Relaxed structures: Fm-3m Cu(100) on Pnma SrSnO3(010)

5 cells of Cu(100) on 1 of SrSnO3(010), with [031] along [001]; the film is strained by +1.3% and +1.3% in the plane and −1.9% along its normal. The learned potential PET-MAD placed the film on the substrate, for up to three pairs of terminations. DFT then relaxed up to 6 Å on each side of the interface, with the rest of the substrate held and the rest of the film rigid, and the same atoms of each slab alone.

The interface (Cu35O30Sn10Sr10), relaxed in r2SCAN+rVV10:
85
Lattice="5.7181 0 0 0 5.7189 0 0 0 44.8" pbc="T T F"
O 0.296 0.087 7.057
O 2.564 2.946 7.058
Sr 0.093 2.667 7.232
Sr 2.773 5.524 7.233
O 4.036 1.17 8.857
O 4.541 4.031 8.853
Sn 2.87 2.846 9.071
Sn 5.71 5.705 9.069
O 1.186 1.665 9.35
O 1.673 4.523 9.348
Sr 2.837 0.162 11.127
O 3.232 2.777 11.1
Sr 0.024 3.024 11.127
O 5.347 5.635 11.099
O 1.242 1.615 12.839
O 1.617 4.475 12.839
Sn 0 0 13.121
Sn 2.859 2.859 13.121
O 4.101 1.244 13.403
O 4.476 4.103 13.403
O 0.38 0.071 15.141
Sr 5.689 2.712 15.141
O 2.479 2.93 15.141
Sr 2.888 5.571 15.141
O 4.101 1.244 16.88
O 4.476 4.103 16.88
Sn 0 0 17.162
Sn 2.859 2.859 17.162
O 1.242 1.615 17.444
O 1.617 4.475 17.444
Sr 2.83 0.148 19.182
O 3.24 2.789 19.182
Sr 0.029 3.007 19.182
O 5.338 5.648 19.182
O 1.249 1.61 20.909
O 1.609 4.464 20.918
Sn 5.716 0 21.189
Sn 2.858 2.856 21.201
O 4.105 1.25 21.478
O 4.466 4.11 21.478
O 0.383 0.088 23.196
Sr 5.69 2.7 23.205
O 2.488 2.928 23.24
Sr 2.886 5.549 23.208
O 4.527 4.075 24.917
O 4.037 1.178 24.952
Sn 5.705 5.717 25.191
Sn 2.861 2.852 25.262
O 1.042 1.78 25.441
O 1.746 4.671 25.444
Cu 4.016 0.718 27.355
Cu 0.642 1.828 27.393
Cu 5.046 4.073 27.384
Cu 1.772 5.109 27.395
Cu 2.902 2.9 27.76
Cu 0.017 0.051 29.094
Cu 2.273 1.124 29.194
Cu 4.677 2.313 29.199
Cu 1.1 3.511 29.206
Cu 3.469 4.708 29.203
Cu 4.034 0.64 30.94
Cu 0.603 1.755 30.936
Cu 2.883 2.91 30.881
Cu 5.149 4.071 30.939
Cu 1.719 5.188 30.936
Cu 0.018 0.053 32.67
Cu 2.305 1.197 32.67
Cu 4.592 2.341 32.67
Cu 1.161 3.485 32.67
Cu 3.449 4.628 32.67
Cu 4.02 0.626 34.388
Cu 0.59 1.77 34.388
Cu 2.877 2.914 34.388
Cu 5.164 4.058 34.388
Cu 1.733 5.201 34.388
Cu 0.016 0.053 36.136
Cu 2.303 1.197 36.136
Cu 4.59 2.34 36.136
Cu 1.159 3.484 36.136
Cu 3.447 4.628 36.136
Cu 4.018 0.625 37.82
Cu 0.587 1.769 37.82
Cu 2.874 2.912 37.82
Cu 5.161 4.056 37.82
Cu 1.73 5.2 37.82

The strained slab of Fm-3m Cu(100) alone (Cu35), relaxed in r2SCAN+rVV10:
35
Lattice="5.7181 0 0 0 5.7189 0 0 0 24" pbc="T T F"
Cu 4.005 0.608 6.819
Cu 0.574 1.752 6.819
Cu 2.861 2.896 6.819
Cu 5.149 4.04 6.819
Cu 1.718 5.183 6.819
Cu 0.003 0.036 8.512
Cu 2.29 1.18 8.511
Cu 4.577 2.324 8.511
Cu 1.146 3.467 8.511
Cu 3.433 4.611 8.511
Cu 4.006 0.608 10.259
Cu 0.575 1.752 10.259
Cu 2.862 2.896 10.259
Cu 5.149 4.039 10.259
Cu 1.718 5.183 10.259
Cu 0.003 0.036 12.001
Cu 2.291 1.18 12.001
Cu 4.578 2.324 12.001
Cu 1.147 3.467 12.001
Cu 3.434 4.611 12.001
Cu 4.006 0.609 13.719
Cu 0.575 1.753 13.719
Cu 2.862 2.896 13.719
Cu 5.15 4.04 13.719
Cu 1.719 5.184 13.719
Cu 0.001 0.035 15.467
Cu 2.289 1.179 15.467
Cu 4.576 2.323 15.467
Cu 1.145 3.467 15.467
Cu 3.432 4.611 15.467
Cu 4.003 0.607 17.151
Cu 0.572 1.751 17.151
Cu 2.86 2.895 17.151
Cu 5.147 4.039 17.151
Cu 1.716 5.183 17.151

The interface (Cu35O30Sn10Sr10), relaxed in r2SCAN+rVV10:
85
Lattice="5.7181 0 0 0 5.7189 0 0 0 44.8" pbc="T T F"
O 1.213 1.623 6.883
O 1.645 4.479 6.897
Sn 2.814 2.834 7.135
Sn 0.049 5.696 7.138
O 4.166 1.301 7.337
O 4.414 4.16 7.337
O 0.363 0.06 9.134
Sr 5.685 2.729 9.06
O 2.499 2.912 9.132
Sr 2.895 5.586 9.06
O 4.093 1.233 10.854
O 4.484 4.094 10.851
Sn 5.715 0 11.145
Sn 2.863 2.859 11.146
O 1.242 1.615 11.421
O 1.617 4.475 11.421
Sr 2.83 0.148 13.159
O 3.24 2.789 13.159
Sr 0.029 3.007 13.159
O 5.338 5.648 13.159
O 1.242 1.615 14.898
O 1.617 4.475 14.898
Sn 0 0 15.18
Sn 2.859 2.859 15.18
O 4.101 1.244 15.462
O 4.476 4.103 15.462
O 0.38 0.071 17.2
Sr 5.689 2.712 17.2
O 2.479 2.93 17.2
Sr 2.888 5.571 17.2
O 4.101 1.244 18.938
O 4.476 4.103 18.938
Sn 0 0 19.22
Sn 2.859 2.859 19.22
O 1.242 1.615 19.502
O 1.617 4.475 19.502
Sr 2.839 0.149 21.199
O 3.236 2.774 21.238
Sr 0.022 3.006 21.205
O 5.34 5.665 21.238
O 1.596 4.46 22.93
O 1.261 1.603 22.984
Sn 0.006 0.002 23.26
Sn 2.853 2.865 23.259
O 4.142 1.291 23.526
O 4.441 4.143 23.478
Sr 0.026 2.761 25.06
Sr 2.836 5.571 25.06
O 0.366 0.003 25.291
O 2.489 2.997 25.291
Cu 2.15 3.08 27.368
Cu 0.685 5.572 27.351
Cu 4.291 4.318 27.737
Cu 3.207 0.868 27.796
Cu 5.372 2.068 27.831
Cu 1.432 1.46 29.318
Cu 0.368 3.789 29.29
Cu 2.497 4.872 29.281
Cu 4.908 0.284 29.406
Cu 3.656 2.643 29.408
Cu 3.14 0.877 31.088
Cu 5.435 2.054 31.083
Cu 1.983 3.183 31.11
Cu 4.287 4.324 31.094
Cu 0.874 5.47 31.109
Cu 4.859 0.322 32.847
Cu 1.428 1.466 32.847
Cu 3.716 2.61 32.847
Cu 0.285 3.753 32.847
Cu 2.572 4.897 32.847
Cu 3.144 0.895 34.566
Cu 5.431 2.039 34.566
Cu 2 3.183 34.566
Cu 4.287 4.326 34.566
Cu 0.856 5.47 34.566
Cu 4.857 0.322 36.313
Cu 1.426 1.465 36.313
Cu 3.714 2.609 36.313
Cu 0.283 3.753 36.313
Cu 2.57 4.897 36.313
Cu 3.141 0.893 37.998
Cu 5.428 2.037 37.998
Cu 1.997 3.181 37.998
Cu 4.285 4.325 37.998
Cu 0.854 5.469 37.998
